Relaxed surfaces of InRh3Ca2 (R-3m)

Miller indices refer to the conventional cell with roughly a = 5.6 Å, c = 13.2 Å. A slab's termination, or an adsorbate's site, needn't be the most stable one. Unless it was free, the lattice is the bulk crystal's, which may come from another functional.

A (0001) slab (16 Ca, 8 In and 24 Rh atoms), relaxed in r2SCAN:
48
Lattice="5.5663 0 0 0 9.6411 0 0 0 32.1294" pbc="T T F"
In 0 9.624 7.542
Ca 2.783 1.788 8.093
Ca 0 6.266 8.212
Rh 0 1.72 9.541
Rh 1.458 8.777 9.584
Rh 4.108 8.777 9.584
Rh 1.472 4.037 9.707
Rh 4.094 4.037 9.707
Rh 2.783 6.363 9.718
Ca 2.783 1.605 11.264
Ca 0 6.419 11.337
In 0 3.224 11.758
In 2.783 8.018 11.78
Ca 0 0.002 12.223
Ca 2.783 4.811 12.387
Rh 1.373 2.408 13.917
Rh 4.193 2.408 13.917
Rh 2.783 9.619 13.921
Rh 0 4.804 13.954
Rh 1.412 7.24 13.961
Rh 4.155 7.24 13.961
Ca 2.783 4.831 15.537
Ca 0 9.629 15.452
In 2.783 1.602 16.044
In 0 6.433 16.085
Ca 0 3.203 16.592
Ca 2.783 8.046 16.677
Rh 1.371 0.794 18.169
Rh 4.195 0.794 18.169
Rh 2.783 3.23 18.175
Rh 1.41 5.627 18.213
Rh 4.157 5.627 18.213
Rh 0 8.056 18.208
Ca 0 3.223 19.742
Ca 2.783 8.032 19.906
In 0 0.016 20.35
In 2.783 4.81 20.371
Ca 2.783 1.615 20.793
Ca 0 6.429 20.866
Rh 0 1.671 22.412
Rh 1.311 3.997 22.423
Rh 4.255 3.997 22.423
Rh 1.325 8.898 22.546
Rh 4.242 8.898 22.546
Rh 2.783 6.315 22.588
Ca 2.783 1.768 23.918
Ca 0 6.247 24.037
In 2.783 8.052 24.587

A (0001) slab (8 Ca, 4 In and 12 Rh atoms), relaxed in r2SCAN with the first 12 atoms held:
24
Lattice="5.5663 0 0 -2.7831 4.8206 0 0 0 31.5832" pbc="T T F"
In 0 3.214 11.787
Ca 0 0 12.334
Rh 2.783 0 13.926
Rh -1.392 2.41 13.926
Rh 1.392 2.41 13.926
Ca 0 0 15.519
In 2.783 1.607 16.065
Ca 0 3.214 16.611
Rh 1.392 0.803 18.203
Rh 4.175 0.803 18.203
Rh 2.783 3.214 18.203
Ca 0 3.214 19.796
In 0 0 7.531
Ca 2.783 1.607 8.079
Rh 0 1.637 9.627
Rh -1.365 4.002 9.627
Rh 1.365 4.002 9.627
Ca 2.783 1.607 11.255
In 0 0 20.392
Ca 2.783 1.607 20.794
Rh 0 1.669 22.461
Rh -1.338 3.986 22.461
Rh 1.338 3.986 22.461
Ca 2.783 1.607 23.882

A (10-11) slab (12 Ca, 6 In and 18 Rh atoms), relaxed in r2SCAN:
36
Lattice="5.3501 0 0 -0.4411 9.5077 0 0 0 28.5579" pbc="T T F"
Rh 3.434 5.266 7.706
Ca 0.832 3.891 8.026
Ca 2.697 8.077 7.99
In 2.52 1.491 9.578
In 4.927 6.34 9.633
Rh 3.663 3.876 9.821
Rh 5.202 1.513 9.934
Rh 2.212 6.121 9.922
Rh 0.751 8.715 9.954
Ca 3.413 8.62 11.449
Ca 1.01 3.84 11.457
Rh 3.741 2.208 11.994
Rh 0.786 7.036 12.023
Ca 1.103 0.675 12.603
Ca 3.561 5.411 12.59
Rh 3.682 0.613 14.279
Rh 2.243 3.001 14.256
In 4.91 2.994 14.277
Rh 0.786 5.367 14.279
In 2.013 7.74 14.281
Rh 4.679 7.733 14.302
Ca 0.911 0.551 15.955
Ca 3.361 5.323 15.968
Rh 0.786 3.698 16.535
Rh 3.181 8.526 16.564
Ca 3.509 2.114 17.109
Ca 0.562 6.894 17.101
Rh 0.821 2.019 18.604
Rh 4.71 4.613 18.636
Rh 1.721 9.221 18.624
Rh 3.26 6.858 18.737
In 1.995 4.395 18.924
In 4.402 9.243 18.98
Ca 0.741 6.843 20.532
Ca 4.226 2.658 20.568
Rh 3.488 5.468 20.852

A (01-12) slab (16 Ca, 8 In and 24 Rh atoms), relaxed in r2SCAN:
48
Lattice="5.3501 0 0 0 11.1326 0 0 0 30.4359" pbc="T T F"
In 5.173 0 7.415
Rh 2.457 0 7.876
Ca 1.564 2.712 8.349
Ca 1.564 8.42 8.349
Rh 4.158 1.409 9.469
Rh 4.158 9.723 9.469
Rh 4.207 4.288 9.587
Rh 4.207 6.844 9.587
Ca 1.407 0 10.444
Ca 1.513 5.566 10.456
Rh 0.25 2.84 11.305
In 2.898 2.797 11.349
Rh 0.25 8.293 11.305
In 2.898 8.336 11.349
Ca 4.241 0 12.324
Ca 4.293 5.566 12.359
Rh 1.638 1.42 13.28
Rh 1.669 4.164 13.317
Rh 1.669 6.969 13.317
Rh 1.638 9.713 13.28
Ca 4.39 2.785 14.263
Ca 4.39 8.347 14.263
In 0.431 0 15.191
Rh 3.105 0 15.194
In 0.451 5.566 15.245
Rh 3.127 5.566 15.242
Ca 1.842 2.781 16.173
Ca 1.842 8.352 16.173
Rh 4.563 1.402 17.119
Rh 4.563 9.73 17.119
Rh 4.595 4.147 17.156
Rh 4.595 6.986 17.156
Ca 1.939 0 18.077
Ca 1.992 5.566 18.112
Rh 0.632 2.727 19.131
In 3.334 2.77 19.087
Rh 0.632 8.406 19.131
In 3.334 8.363 19.087
Ca 4.719 0 19.98
Ca 4.825 5.566 19.992
Rh 2.025 1.278 20.849
Rh 2.025 9.855 20.849
Rh 2.074 4.157 20.967
Rh 2.074 6.976 20.967
Ca 4.668 2.854 22.087
Ca 4.668 8.278 22.087
Rh 3.776 5.566 22.56
In 1.06 5.566 23.021

A (11-23) slab (20 Ca, 10 In and 30 Rh atoms), relaxed in r2SCAN:
60
Lattice="9.5179 0 0 2.7594 10.3383 0 0 0 26.684" pbc="T T F"
Rh 3.577 5.773 7.915
Ca 9.626 9.217 8.22
Ca 8.239 4.186 8.273
In 6.035 6.553 8.52
In 4.683 1.331 8.553
Rh 9.294 1.183 8.762
Rh 10.815 6.325 8.834
Ca 3.612 8.604 8.806
Ca 2.171 3.414 8.876
Rh 5.187 3.968 8.896
Rh 6.754 9.147 8.972
Rh 6.996 1.878 9.752
Rh 8.332 7.029 9.768
Ca 2.224 0.52 10.749
Ca 3.597 5.739 10.756
Rh 4.442 2.631 10.975
In 9.26 2.607 10.995
Rh 9.963 5.151 10.995
Rh 5.856 7.806 11.02
In 10.629 7.789 11.007
Rh 11.35 10.332 10.976
Ca 6.795 4.75 11.277
Ca 8.208 9.946 11.306
Rh 2.08 3.273 12.117
Rh 3.463 8.464 12.146
Ca 6.863 1.812 13.025
Ca 8.232 6.97 13.017
Rh 3.697 1.325 13.342
In 4.385 3.904 13.324
Rh 9.125 3.923 13.333
Rh 5.077 6.494 13.342
In 5.768 9.085 13.36
Rh 10.546 9.066 13.351
Ca 0.532 0.839 13.659
Ca 1.922 6.019 13.667
Rh 6.691 4.525 14.538
Rh 8.074 9.716 14.567
Ca 1.946 3.043 15.378
Ca 3.359 8.239 15.407
Rh 2.952 0.019 15.709
In 7.652 0.043 15.689
Rh 8.322 2.657 15.708
Rh 4.297 5.183 15.664
In 9.042 5.2 15.677
Rh 9.709 7.838 15.689
Ca 5.17 2.131 15.935
Ca 6.557 7.249 15.928
Rh 0.398 0.773 16.932
Rh 1.822 5.96 16.916
Rh 3.4 3.842 17.712
Rh 4.967 9.021 17.788
Ca 7.982 9.575 17.808
Rh 7.618 1.467 17.921
Ca 6.541 4.385 17.878
Rh 8.856 6.664 17.85
In 2.711 1.32 18.131
In 4.118 6.436 18.164
Ca 11.433 8.803 18.411
Ca 10.046 3.772 18.464
Rh 6.576 7.216 18.769
